Relaxed crystal structures

Hf2Se3 (Cc), relaxed in r2SCAN+rVV10:
{"group": "Cc", "cell": {"a": 11.123, "b": 6.413, "c": 12.998, "beta": 106.57}, "sites": [["Hf", "4a", 0, 0.0849, 0], ["Hf", "4a", 0.0785, 0.4153, 0.2332], ["Hf", "4a", 0.1672, 0.4186, 0.4998], ["Hf", "4a", 0.3292, 0.0857, -0.0013], ["Se", "4a", 0.0411, 0.2372, 0.6285], ["Se", "4a", 0.1207, 0.0812, 0.3674], ["Se", "4a", 0.2172, 0.2414, 0.1308], ["Se", "4a", 0.2902, 0.4156, 0.8669], ["Se", "4a", 0.369, 0.2547, 0.6289], ["Se", "4a", 0.4546, 0.0837, 0.3702]]}

Hf4Ni15Al (P4/mmm), relaxed in r2SCAN+rVV10:
{"group": "P4/mmm", "cell": {"a": 3.661, "c": 18.096}, "sites": [["Hf", "2g", 0, 0, 0.1921], ["Hf", "2g", 0, 0, 0.3974], ["Ni", "1c", 0.5, 0.5, 0], ["Ni", "2e", 0, 0.5, 0.5], ["Ni", "2h", 0.5, 0.5, 0.1947], ["Ni", "2h", 0.5, 0.5, 0.3987], ["Ni", "4i", 0, 0.5, 0.0918], ["Ni", "4i", 0, 0.5, 0.2962], ["Al", "1a", 0, 0, 0]]}

CaHfSb2 (R-3m), relaxed in r2SCAN+rVV10:
{"group": "R-3m", "cell": {"a": 4.191, "c": 21.771}, "sites": [["Ca", "3a", 0, 0, 0], ["Hf", "3b", 0, 0, 0.5], ["Sb", "6c", 0, 0, 0.2418]]}

CaHfSb2 (R-3m), relaxed in PBEsol:
{"group": "R-3m", "cell": {"a": 4.138, "c": 21.751}, "sites": [["Ca", "3a", 0, 0, 0], ["Hf", "3b", 0, 0, 0.5], ["Sb", "6c", 0, 0, 0.2421]]}

HfSb (P213), relaxed in r2SCAN+rVV10:
{"group": "P2_13", "cell": {"a": 5.59}, "sites": [["Hf", "4a", 0.144, 0.144, 0.144], ["Sb", "4a", 0.8434, 0.8434, 0.8434]]}

Hf2MoIn (P4/mmm), relaxed in r2SCAN+rVV10:
{"group": "P4/mmm", "cell": {"a": 3.441, "c": 6.666}, "sites": [["Hf", "2g", 0, 0, 0.2247], ["Mo", "1c", 0.5, 0.5, 0], ["In", "1d", 0.5, 0.5, 0.5]]}

Hf2MoIn (Fm-3m), relaxed in r2SCAN+rVV10:
{"group": "Fm-3m", "cell": {"a": 6.781}, "sites": [["Hf", "8c", 0.25, 0.25, 0.25], ["Mo", "4a", 0, 0, 0], ["In", "4b", 0.5, 0.5, 0.5]]}

HfMo (Pm-3m), relaxed in r2SCAN+rVV10:
{"group": "Pm-3m", "cell": {"a": 3.299}, "sites": [["Hf", "1a", 0, 0, 0], ["Mo", "1b", 0.5, 0.5, 0.5]]}
